Relaxed structures: Fd-3m C(100) on Pmn21 Ag3PSe4(110)

12 cells of C(100) on 1 of Ag3PSe4(110), with [010] along [001]; the film is strained by +0.4% and −4.2% in the plane and +0.6% along its normal. The learned potential PET-MAD placed the film on the substrate, for up to three pairs of terminations. DFT then relaxed up to 6 Å on each side of the interface, with the rest of the substrate held and the rest of the film rigid, and the same atoms of each slab alone.

The interface (Ag30C192H24P10Se40), relaxed in r2SCAN+rVV10:
296
Lattice="6.8173 0 0 0 10.7194 0 0 0 56" pbc="T T F"
Se 0.466 5.768 7.382
Se 3.986 8.657 7.893
Ag 2.898 6.308 8.133
Se 0.541 2.453 8.448
Ag 6.375 7.875 8.553
Se 4.332 4.181 8.73
P 6.553 4.445 8.987
Ag 2.72 2.291 9.808
P 3.303 9.135 9.929
Se 1.1 9.395 9.969
Se 4.274 0.363 10.469
Ag 0.044 1.088 10.539
Ag 3.007 5.153 10.83
Se 0.383 5.078 11.053
Se 4.007 7.588 11.386
Ag 6.678 7.699 11.574
Ag 3.405 1.378 12.735
Se 0.72 1.128 13.014
Ag 6.419 3.468 13.111
Se 3.877 3.959 13.111
Ag 3.01 8.347 13.646
Se 0.468 8.399 14.133
Se 4.384 10.469 14.547
P 6.604 10.498 14.514
Se 0.975 4.589 15.125
P 3.195 4.56 15.158
Se 3.877 6.659 15.539
Ag 6.419 6.711 16.026
Se 0.468 0.381 16.561
Ag 3.01 0.871 16.561
Se 4.129 3.212 16.658
Ag 6.814 2.961 16.937
Ag 3.405 7.307 18.064
Se 0.72 7.057 18.343
Ag 6.419 9.397 18.44
Se 3.877 9.887 18.441
Ag 3.01 3.557 18.975
Se 0.468 3.609 19.462
P 6.604 5.708 19.844
Se 4.384 5.679 19.876
Se 0.975 10.518 20.455
P 3.195 10.489 20.487
Se 3.877 1.869 20.868
Ag 6.419 1.921 21.356
Se 0.468 6.31 21.89
Ag 3.01 6.8 21.89
Se 4.129 9.14 21.988
Ag 6.814 8.89 22.266
Ag 3.405 2.517 23.394
Se 0.72 2.266 23.672
Ag 6.419 4.607 23.77
Se 3.877 5.097 23.77
Ag 3.01 9.486 24.304
Se 0.468 9.538 24.792
Se 4.384 0.888 25.205
P 6.604 0.917 25.173
Se 0.975 5.728 25.784
P 3.195 5.699 25.816
Se 3.877 7.798 26.197
Ag 6.419 7.85 26.685
Se 0.468 1.519 27.219
Ag 3.01 2.01 27.219
Se 4.129 4.35 27.317
Ag 6.814 4.099 27.596
Ag 3.741 8.912 28.705
Ag 6.569 10.081 28.703
Se 1.062 7.894 28.911
Se 4.26 0.74 29.181
Ag 3.07 4.727 29.721
Se 0.498 4.549 30.167
Se 4.579 6.888 30.23
P 0.008 6.747 30.586
Se 1.017 1.003 30.691
P 3.197 1.301 31.101
Se 3.876 3.259 31.844
Ag 6.64 2.926 32.2
Se 4.421 10.457 32.253
Ag 5.122 7.619 32.621
Ag 0.219 10.088 32.578
Se 1.94 8.139 32.797
C 5.99 8.871 34.144
C 0.936 7.185 34.16
C 3.981 10.302 34.205
C 1.23 0.333 34.349
C 2.245 1.345 34.343
C 6.356 2.168 34.322
C 0.557 3.178 34.326
C 2.833 9.131 34.311
C 4.669 3.982 34.369
C 5.67 4.972 34.379
C 2.977 5.765 34.387
C 4.007 6.798 34.355
C 3.42 0.771 35.023
C 1.718 2.577 35.037
C 1.746 6.27 34.994
C 0.058 8.032 34.997
C 5.141 9.729 35.01
C 0.082 0.951 35.07
C 5.197 2.743 35.051
C 0.007 4.371 35.08
C 3.489 4.533 35.055
C 5.121 6.165 35.122
C 3.452 8.002 35.13
C 1.799 9.857 35.123
C 5.995 0.001 35.889
C 4.305 1.762 35.852
C 2.603 3.548 35.861
C 0.903 5.315 35.889
C 6.021 7.095 35.931
C 2.563 7.18 36.035
C 0.895 8.947 35.95
C 4.345 8.854 36.009
C 0.903 1.761 36.097
C 6.013 3.55 36.109
C 4.303 5.352 36.119
C 2.635 10.667 36.081
C 5.154 0.881 36.815
C 3.455 2.654 36.804
C 1.754 4.438 36.817
C 0.057 6.215 36.835
C 0.034 9.818 36.837
C 1.766 0.861 36.931
C 0.05 2.655 36.944
C 3.433 6.249 36.924
C 1.722 8.043 36.888
C 5.184 7.988 36.874
C 3.483 9.776 36.915
C 5.154 4.441 36.953
C 2.615 1.771 37.771
C 6.005 1.753 37.779
C 4.297 3.534 37.778
C 0.91 3.557 37.778
C 2.591 5.332 37.771
C 6.021 5.34 37.787
C 0.89 7.122 37.764
C 4.31 7.126 37.789
C 2.604 8.906 37.79
C 6.017 8.907 37.76
C 0.892 10.69 37.779
C 4.324 10.698 37.766
C 0.048 0.868 38.67
C 3.456 0.868 38.67
C 1.752 2.655 38.67
C 5.161 2.655 38.67
C 0.048 4.441 38.67
C 3.456 4.441 38.67
C 1.752 6.228 38.67
C 5.161 6.228 38.67
C 0.048 8.014 38.67
C 3.456 8.014 38.67
C 1.752 9.801 38.67
C 5.161 9.801 38.67
C 0.9 1.762 39.565
C 4.308 1.762 39.565
C 2.604 3.548 39.565
C 6.013 3.548 39.565
C 0.9 5.335 39.565
C 4.308 5.335 39.565
C 2.604 7.121 39.565
C 6.013 7.121 39.565
C 0.9 8.908 39.565
C 4.308 8.908 39.565
C 2.604 10.694 39.565
C 6.013 10.694 39.565
C 1.752 0.868 40.46
C 5.161 0.868 40.46
C 0.048 2.655 40.46
C 3.456 2.655 40.46
C 1.752 4.441 40.46
C 5.161 4.441 40.46
C 0.048 6.228 40.46
C 3.456 6.228 40.46
C 1.752 8.014 40.46
C 5.161 8.014 40.46
C 0.048 9.801 40.46
C 3.456 9.801 40.46
C 2.604 1.762 41.355
C 6.013 1.762 41.355
C 0.9 3.548 41.355
C 4.308 3.548 41.355
C 2.604 5.335 41.355
C 6.013 5.335 41.355
C 0.9 7.121 41.355
C 4.308 7.121 41.355
C 2.604 8.908 41.355
C 6.013 8.908 41.355
C 0.9 10.694 41.355
C 4.308 10.694 41.355
C 0.048 0.868 42.25
C 3.456 0.868 42.25
C 1.752 2.655 42.25
C 5.161 2.655 42.25
C 0.048 4.441 42.25
C 3.456 4.441 42.25
C 1.752 6.228 42.25
C 5.161 6.228 42.25
C 0.048 8.014 42.25
C 3.456 8.014 42.25
C 1.752 9.801 42.25
C 5.161 9.801 42.25
C 0.9 1.762 43.145
C 4.308 1.762 43.145
C 2.604 3.548 43.145
C 6.013 3.548 43.145
C 0.9 5.335 43.145
C 4.308 5.335 43.145
C 2.604 7.121 43.145
C 6.013 7.121 43.145
C 0.9 8.908 43.145
C 4.308 8.908 43.145
C 2.604 10.694 43.145
C 6.013 10.694 43.145
C 1.752 0.869 44.036
C 5.161 0.869 44.036
C 0.048 2.655 44.036
C 3.456 2.655 44.036
C 1.752 4.442 44.036
C 5.161 4.442 44.036
C 0.048 6.228 44.036
C 3.456 6.228 44.036
C 1.752 8.015 44.036
C 5.161 8.015 44.036
C 0.048 9.802 44.036
C 3.456 9.802 44.036
C 2.605 1.761 44.93
C 6.014 1.761 44.93
C 0.901 3.548 44.93
C 4.309 3.548 44.93
C 2.605 5.334 44.93
C 6.014 5.334 44.93
C 0.901 7.121 44.93
C 4.309 7.121 44.93
C 2.605 8.907 44.93
C 6.014 8.907 44.93
C 0.901 10.694 44.93
C 4.309 10.694 44.93
C 0.05 0.868 45.818
C 3.458 0.868 45.818
C 1.754 2.655 45.818
C 5.163 2.655 45.818
C 0.05 4.441 45.818
C 3.458 4.441 45.818
C 1.754 6.228 45.818
C 5.163 6.228 45.818
C 0.05 8.014 45.818
C 3.458 8.014 45.818
C 1.754 9.801 45.818
C 5.163 9.801 45.818
C 0.9 1.767 46.721
C 4.309 1.767 46.721
C 2.604 3.553 46.721
C 6.013 3.553 46.721
C 0.9 5.34 46.721
C 4.309 5.34 46.721
C 2.604 7.126 46.721
C 6.013 7.126 46.721
C 0.9 8.913 46.721
C 4.309 8.913 46.721
C 2.604 10.7 46.721
C 6.013 10.7 46.721
C 1.65 0.767 47.563
C 5.059 0.767 47.563
C 3.354 2.554 47.563
C 6.763 2.554 47.563
C 1.65 4.34 47.563
C 5.059 4.34 47.563
C 3.354 6.127 47.563
C 6.763 6.127 47.563
C 1.65 7.914 47.563
C 5.059 7.914 47.563
C 3.354 9.7 47.563
C 6.763 9.7 47.563
H 0.869 0.141 47.826
H 4.278 0.141 47.826
H 2.573 1.927 47.826
H 5.982 1.927 47.826
H 0.869 3.714 47.826
H 4.278 3.714 47.826
H 2.573 5.5 47.826
H 5.982 5.5 47.826
H 0.869 7.287 47.826
H 4.278 7.287 47.826
H 2.573 9.073 47.826
H 5.982 9.073 47.826
H 1.981 0.989 48.578
H 5.389 0.989 48.578
H 0.276 2.776 48.578
H 3.685 2.776 48.578
H 1.981 4.562 48.578
H 5.389 4.562 48.578
H 0.276 6.349 48.578
H 3.685 6.349 48.578
H 1.981 8.136 48.578
H 5.389 8.136 48.578
H 0.276 9.922 48.578
H 3.685 9.922 48.578

The strained slab of Fd-3m C(100) alone (C192H24), relaxed in r2SCAN+rVV10:
216
Lattice="6.8173 0 0 0 10.7194 0 0 0 28" pbc="T T F"
C 1.251 0.357 6.892
C 4.66 0.359 6.891
C 2.211 1.349 6.892
C 5.619 1.352 6.892
C 1.251 3.931 6.889
C 4.659 3.934 6.889
C 2.21 4.923 6.888
C 5.62 4.925 6.889
C 1.249 7.503 6.889
C 4.658 7.504 6.888
C 2.209 8.495 6.889
C 5.618 8.496 6.889
C 0.027 0.856 7.591
C 3.436 0.854 7.592
C 1.731 2.641 7.56
C 5.138 2.643 7.56
C 0.027 4.428 7.59
C 3.435 4.428 7.59
C 1.729 6.213 7.559
C 5.138 6.214 7.559
C 0.024 8 7.59
C 3.434 7.999 7.589
C 1.73 9.784 7.561
C 5.137 9.786 7.561
C 0.823 1.81 8.52
C 4.232 1.809 8.52
C 2.64 3.473 8.519
C 6.05 3.473 8.52
C 0.82 5.383 8.521
C 4.231 5.381 8.52
C 2.638 7.045 8.518
C 6.046 7.046 8.52
C 0.819 8.954 8.52
C 4.23 8.952 8.52
C 2.638 10.618 8.52
C 6.047 10.62 8.518
C 1.73 0.854 9.39
C 5.139 0.853 9.39
C 1.731 4.428 9.388
C 5.139 4.426 9.389
C 3.433 6.213 9.45
C 1.732 8.001 9.389
C 5.138 7.999 9.392
C 0.027 2.641 9.453
C 3.435 2.641 9.451
C 0.025 6.215 9.453
C 0.025 9.788 9.451
C 3.435 9.786 9.451
C 2.578 1.741 10.315
C 5.986 1.741 10.315
C 0.884 3.541 10.314
C 4.292 3.541 10.315
C 2.578 5.314 10.315
C 5.986 5.313 10.315
C 0.884 7.114 10.315
C 4.29 7.111 10.315
C 2.578 8.887 10.315
C 5.987 8.887 10.315
C 0.883 10.686 10.315
C 4.291 10.685 10.315
C 0.026 0.854 11.209
C 3.435 0.854 11.209
C 1.731 2.641 11.209
C 5.139 2.641 11.209
C 0.026 4.427 11.209
C 3.435 4.427 11.209
C 1.731 6.214 11.209
C 5.139 6.214 11.209
C 0.026 8 11.209
C 3.435 8 11.209
C 1.731 9.787 11.209
C 5.139 9.787 11.209
C 0.878 1.747 12.104
C 4.287 1.747 12.104
C 2.583 3.534 12.104
C 5.991 3.534 12.104
C 0.878 5.32 12.104
C 4.287 5.32 12.104
C 2.583 7.107 12.104
C 5.991 7.107 12.104
C 0.878 8.893 12.104
C 4.287 8.893 12.104
C 2.583 10.68 12.104
C 5.991 10.68 12.104
C 1.731 0.854 12.999
C 5.139 0.854 12.999
C 0.026 2.641 12.999
C 3.435 2.641 12.999
C 1.731 4.427 12.999
C 5.139 4.427 12.999
C 0.026 6.214 12.999
C 3.435 6.214 12.999
C 1.731 8 12.999
C 5.139 8 12.999
C 0.026 9.787 12.999
C 3.435 9.787 12.999
C 2.583 1.747 13.894
C 5.991 1.747 13.894
C 0.878 3.534 13.894
C 4.287 3.534 13.894
C 2.583 5.32 13.894
C 5.991 5.32 13.894
C 0.878 7.107 13.894
C 4.287 7.107 13.894
C 2.583 8.893 13.894
C 5.991 8.893 13.894
C 0.878 10.68 13.894
C 4.287 10.68 13.894
C 0.026 0.854 14.79
C 3.435 0.854 14.79
C 1.731 2.641 14.79
C 5.139 2.641 14.79
C 0.026 4.427 14.79
C 3.435 4.427 14.79
C 1.731 6.214 14.79
C 5.139 6.214 14.79
C 0.026 8 14.79
C 3.435 8 14.79
C 1.731 9.787 14.79
C 5.139 9.787 14.79
C 0.878 1.747 15.685
C 4.287 1.747 15.685
C 2.583 3.534 15.685
C 5.991 3.534 15.685
C 0.878 5.32 15.685
C 4.287 5.32 15.685
C 2.583 7.107 15.685
C 5.991 7.107 15.685
C 0.878 8.893 15.685
C 4.287 8.893 15.685
C 2.583 10.68 15.685
C 5.991 10.68 15.685
C 1.731 0.854 16.576
C 5.139 0.854 16.576
C 0.026 2.641 16.576
C 3.435 2.641 16.576
C 1.731 4.428 16.576
C 5.139 4.428 16.576
C 0.026 6.214 16.576
C 3.435 6.214 16.576
C 1.731 8.001 16.576
C 5.139 8.001 16.576
C 0.026 9.787 16.576
C 3.435 9.787 16.576
C 2.584 1.747 17.469
C 5.992 1.747 17.469
C 0.879 3.533 17.469
C 4.288 3.533 17.469
C 2.584 5.32 17.469
C 5.992 5.32 17.469
C 0.879 7.106 17.469
C 4.288 7.106 17.469
C 2.584 8.893 17.469
C 5.992 8.893 17.469
C 0.879 10.68 17.469
C 4.288 10.68 17.469
C 0.028 0.854 18.357
C 3.437 0.854 18.357
C 1.733 2.64 18.357
C 5.141 2.64 18.357
C 0.028 4.427 18.357
C 3.437 4.427 18.357
C 1.733 6.214 18.357
C 5.141 6.214 18.357
C 0.028 8 18.357
C 3.437 8 18.357
C 1.733 9.787 18.357
C 5.141 9.787 18.357
C 0.878 1.752 19.26
C 4.287 1.752 19.26
C 2.583 3.539 19.26
C 5.992 3.539 19.26
C 0.878 5.325 19.26
C 4.287 5.325 19.26
C 2.583 7.112 19.26
C 5.992 7.112 19.26
C 0.878 8.899 19.26
C 4.287 8.899 19.26
C 2.583 10.685 19.26
C 5.992 10.685 19.26
C 1.629 0.753 20.102
C 5.037 0.753 20.102
C 3.333 2.54 20.102
C 6.742 2.54 20.102
C 1.629 4.326 20.102
C 5.037 4.326 20.102
C 3.333 6.113 20.102
C 6.742 6.113 20.102
C 1.629 7.899 20.102
C 5.037 7.899 20.102
C 3.333 9.686 20.102
C 6.742 9.686 20.102
H 0.848 0.126 20.365
H 4.256 0.126 20.365
H 2.552 1.913 20.365
H 5.961 1.913 20.365
H 0.848 3.7 20.365
H 4.256 3.7 20.365
H 2.552 5.486 20.365
H 5.961 5.486 20.365
H 0.848 7.273 20.365
H 4.256 7.273 20.365
H 2.552 9.059 20.365
H 5.961 9.059 20.365
H 1.959 0.975 21.118
H 5.368 0.975 21.118
H 0.255 2.762 21.118
H 3.664 2.762 21.118
H 1.959 4.548 21.118
H 5.368 4.548 21.118
H 0.255 6.335 21.118
H 3.664 6.335 21.118
H 1.959 8.121 21.118
H 5.368 8.121 21.118
H 0.255 9.908 21.118
H 3.664 9.908 21.118
